Relaxed structures from a DFT study of interstitial C next to interstitial H in SiC (P63mc); 4H polytype, on the C site with 4 Si at 1.88 to 1.90 Å

They can include metastable forms, forms that only their symmetry keeps from distorting, and reference structures, such as a clean host or a free molecule. Many lattices were held, and may come from another functional. Learned potentials proposed many of the starting structures, and made any amorphous part.

A supercell with the defect (81 C, 1 H and 80 Si atoms, charge +1), relaxed in r2SCAN:
162
Lattice="-6.1558 10.6622 0 7.6948 -2.6655 -10.0772 -12.3116 -5.3311 0" pbc="T T T"
Si -6.152 -5.314 -10.071
Si -3.046 -5.257 -10.071
Si -7.677 -2.669 -10.071
Si 4.623 -2.669 -10.075
Si -6.071 -0.01 -10.062
Si 3.084 0.004 -10.076
Si -7.648 2.692 -10.06
Si -4.607 2.664 -10.075
Si 1.541 2.675 -10.074
Si -0.188 5.225 -10.053
Si -4.53 -7.754 -9.936
Si -8.977 -0.046 -9.933
C -6.155 -5.326 -8.183
C -3.076 -5.321 -8.189
C -7.691 -2.663 -8.182
C -4.622 -2.66 -8.197
C -1.538 -2.659 -8.196
C 1.543 -2.662 -8.195
C 4.619 -2.666 -8.191
C -6.137 -0.003 -8.174
C -3.073 0.002 -8.192
C 0.007 0.006 -8.195
C 3.082 0.004 -8.19
C -7.687 2.67 -8.179
C -4.614 2.666 -8.186
C -1.541 2.665 -8.192
C 1.54 2.67 -8.191
C -6.155 5.333 -8.193
C -3.081 5.33 -8.192
C 0.002 5.333 -8.195
C -9.198 -0.009 -8.115
C -10.765 2.698 -8.118
Si -6.156 -3.552 -7.554
Si 0.002 -3.553 -7.573
Si -3.089 -3.55 -7.58
Si -1.535 -0.881 -7.571
Si 1.541 -0.886 -7.565
Si 4.615 -0.885 -7.555
Si -3.079 1.775 -7.555
Si -0.001 1.779 -7.563
Si 3.079 1.777 -7.554
Si -4.621 4.442 -7.555
Si 1.543 4.436 -7.553
Si -7.692 4.453 -7.553
Si -3.08 7.107 -7.563
Si -0.006 7.115 -7.554
Si -4.617 -6.182 -7.517
Si -7.659 -0.904 -7.51
Si -4.603 -0.89 -7.549
Si -9.215 1.789 -7.527
Si -6.146 1.776 -7.547
Si -1.551 4.436 -7.546
C -7.701 -6.222 -5.661
C -9.24 -3.555 -5.66
C -6.17 -3.558 -5.663
C -3.119 -3.572 -5.711
C -10.775 -0.885 -5.663
C -4.615 -0.892 -5.657
C -1.546 -0.89 -5.684
C 1.535 -0.889 -5.67
C -12.314 1.772 -5.665
C -6.156 1.776 -5.656
C -3.08 1.776 -5.66
C -0.005 1.782 -5.67
C -7.7 4.445 -5.66
C -4.621 4.442 -5.661
C -1.544 4.441 -5.657
C -6.165 7.105 -5.685
C -3.079 7.104 -5.67
C -7.685 -0.894 -5.635
C -9.23 1.781 -5.647
C -10.783 4.447 -5.643
Si -1.591 -2.692 -5.135
Si -0.008 0.005 -5.068
Si -4.619 7.99 -5.068
Si -6.167 -5.33 -5.031
Si -7.7 -2.672 -5.028
Si -4.633 -2.673 -5.05
Si -9.232 0.001 -5.032
Si -6.148 0.001 -5.026
Si -3.077 -0.002 -5.041
Si 3.071 -0.003 -5.037
Si -10.776 2.664 -5.035
Si -7.691 2.669 -5.031
Si -4.617 2.665 -5.036
Si -1.543 2.663 -5.036
Si 1.535 2.668 -5.042
Si -9.245 5.33 -5.044
Si -6.159 5.333 -5.043
Si -3.084 5.331 -5.036
Si -0.002 5.33 -5.036
Si -1.541 7.993 -5.043
C -7.806 7.933 -3.296
C -10.781 -2.663 -3.156
C -4.647 -2.678 -3.162
C -12.315 -0.003 -3.15
C -0.018 -0.014 -3.171
C -13.853 2.658 -3.157
C -10.779 2.657 -3.152
C -9.256 5.314 -3.159
C -4.638 7.988 -3.171
C -9.243 -5.336 -3.139
C -7.707 -2.671 -3.144
C -9.235 0.001 -3.148
C -6.154 0 -3.143
C -3.08 -0.005 -3.146
C -7.694 2.667 -3.147
C -4.617 2.665 -3.148
C -1.541 2.66 -3.144
C -12.326 5.325 -3.146
C -6.161 5.333 -3.147
C -3.083 5.332 -3.145
Si -6.288 8.809 -2.785
Si -3.116 -1.794 -2.558
Si -7.725 6.196 -2.556
Si -10.777 -4.431 -2.524
Si -7.699 -4.444 -2.512
Si -12.315 -1.776 -2.519
Si -9.237 -1.773 -2.52
Si -6.17 -1.78 -2.522
Si -13.85 0.886 -2.52
Si -10.774 0.885 -2.519
Si -7.692 0.891 -2.519
Si -4.616 0.889 -2.516
Si -1.538 0.881 -2.518
Si -15.381 3.544 -2.522
Si -12.311 3.548 -2.519
Si -9.24 3.542 -2.524
Si -6.154 3.555 -2.518
Si -3.079 3.553 -2.519
Si -10.787 6.211 -2.524
Si -4.622 6.224 -2.518
H -4.868 9.627 -1.376
C -6.58 8.644 -0.973
C -10.703 -4.33 -0.616
C -12.307 -1.767 -0.623
C -6.169 -1.769 -0.628
C -9.212 -1.74 -0.627
C -13.839 0.89 -0.624
C -10.767 0.888 -0.626
C -7.678 0.904 -0.626
C -4.602 0.894 -0.624
C -1.508 0.882 -0.608
C -9.226 3.538 -0.63
C -15.254 3.557 -0.61
C -12.269 3.556 -0.625
C -6.14 3.568 -0.625
C -3.072 3.557 -0.623
C -13.828 6.233 -0.62
C -10.774 6.217 -0.628
C -7.725 6.169 -0.647
C -4.605 6.251 -0.607
C -9.297 8.883 -0.647
C -5.475 9.275 -0.539
Si -7.695 -2.654 -0.001
Si -12.306 0.005 -0.003
Si -9.217 0.023 -0.004
Si -6.148 0.007 -0.005
Si -10.753 2.658 -0.001
Si -7.679 2.675 -0.004
Si -9.258 5.297 -0.004
Si -10.816 7.99 -0.003
